Relaxed crystal structures

BiCuO2 (R-3m), relaxed in r2SCAN+U:
{"group": "R-3m", "cell": {"a": 3.702, "c": 17.409}, "sites": [["Cu", "3a", 0, 0, 0], ["Bi", "3b", 0, 0, 0.5], ["O", "6c", 0, 0, 0.1046]]}

Cs2CuO2 (Immm), relaxed in r2SCAN+U:
{"group": "Immm", "cell": {"a": 4.312, "b": 4.431, "c": 13.704}, "sites": [["Cs", "4i", 0, 0, 0.3473], ["Cu", "2a", 0, 0, 0], ["O", "4i", 0, 0, 0.1263]]}

Cu3Ti2O6 (C2/m), relaxed in r2SCAN+U:
{"group": "C2/m", "cell": {"a": 16.299, "b": 2.961, "c": 9.626, "beta": 143.45}, "sites": [["Cu", "2a", 0, 0, 0], ["Cu", "4i", 0.3719, 0, 0.5586], ["Ti", "4i", 0.302, 0, -0.055], ["O", "4i", 0.2542, 0, 0.2495], ["O", "4i", 0.4909, 0, 0.1217], ["O", "4i", 0.1439, 0, 0.8565]]}

Cu2Ti2O5 (C2/m), relaxed in r2SCAN+U:
{"group": "C2/m", "cell": {"a": 12.187, "b": 2.984, "c": 5.925, "beta": 99.39}, "sites": [["Cu", "4i", 0.3411, 0, 0.5847], ["Ti", "4i", 0.1335, 0, 0.9012], ["O", "2a", 0, 0, 0], ["O", "4i", 0.3046, 0, 0.878], ["O", "4i", 0.3905, 0, 0.3055]]}

Cu3Ti3O8 (C2/m), relaxed in r2SCAN+U:
{"group": "C2/m", "cell": {"a": 17.203, "b": 2.964, "c": 6.099, "beta": 89.46}, "sites": [["Ti", "2a", 0, 0, 0], ["Cu", "2d", 0, 0.5, 0.5], ["Ti", "4i", 0.6839, 0, 0.8746], ["Cu", "4i", 0.8567, 0, 0.6146], ["O", "4i", 0.0305, 0, 0.3076], ["O", "4i", 0.573, 0, 0.9414], ["O", "4i", 0.8, 0, 0.8992], ["O", "4i", 0.8195, 0, 0.3189]]}

CuGaTiO4 (C2/m), no spin, relaxed in r2SCAN+U:
{"group": "C2/m", "cell": {"a": 17.714, "b": 2.929, "c": 6.043, "beta": 97.85}, "sites": [["Ga", "2a", 0, 0, 0], ["Ga", "2d", 0, 0.5, 0.5], ["Ti", "4i", 0.6705, 0, 0.906], ["Cu", "4i", 0.8147, 0, 0.5876], ["O", "4i", 0.0294, 0, 0.3251], ["O", "4i", 0.5726, 0, 0.9669], ["O", "4i", 0.7912, 0, 0.8805], ["O", "4i", 0.8416, 0, 0.3012]]}

Cu3Ti2O6 (C2/m), relaxed in r2SCAN+U:
{"group": "C2/m", "cell": {"a": 16.612, "b": 2.958, "c": 5.876, "beta": 111.83}, "sites": [["Cu", "2b", 0, 0.5, 0], ["Cu", "4i", 0.32, 0, 0.6231], ["Ti", "4i", 0.1571, 0, 0.8481], ["O", "4i", 0.0561, 0, -0.0973], ["O", "4i", 0.2915, 0, 0.9006], ["O", "4i", 0.3621, 0, 0.3733]]}

Cu3Ti3O8 (C2/m), relaxed in r2SCAN+U:
{"group": "C2/m", "cell": {"a": 14.113, "b": 2.944, "c": 10.898, "beta": 101.08}, "sites": [["Ti", "2a", 0, 0, 0], ["Cu", "2c", 0, 0, 0.5], ["Ti", "4i", 0.4247, 0, 0.218], ["Cu", "4i", 0.2824, 0, 0.9114], ["O", "4i", 0.5921, 0, 0.9972], ["O", "4i", 0.0105, 0, 0.1798], ["O", "4i", 0.1659, 0, 0.8021], ["O", "4i", 0.4633, 0, 0.3853]]}

AcCuO2 (R-3m), relaxed in r2SCAN+U:
{"group": "R-3m", "cell": {"a": 4.016, "c": 17.039}, "sites": [["Cu", "3a", 0, 0, 0], ["Ac", "3b", 0, 0, 0.5], ["O", "6c", 0, 0, 0.1061]]}
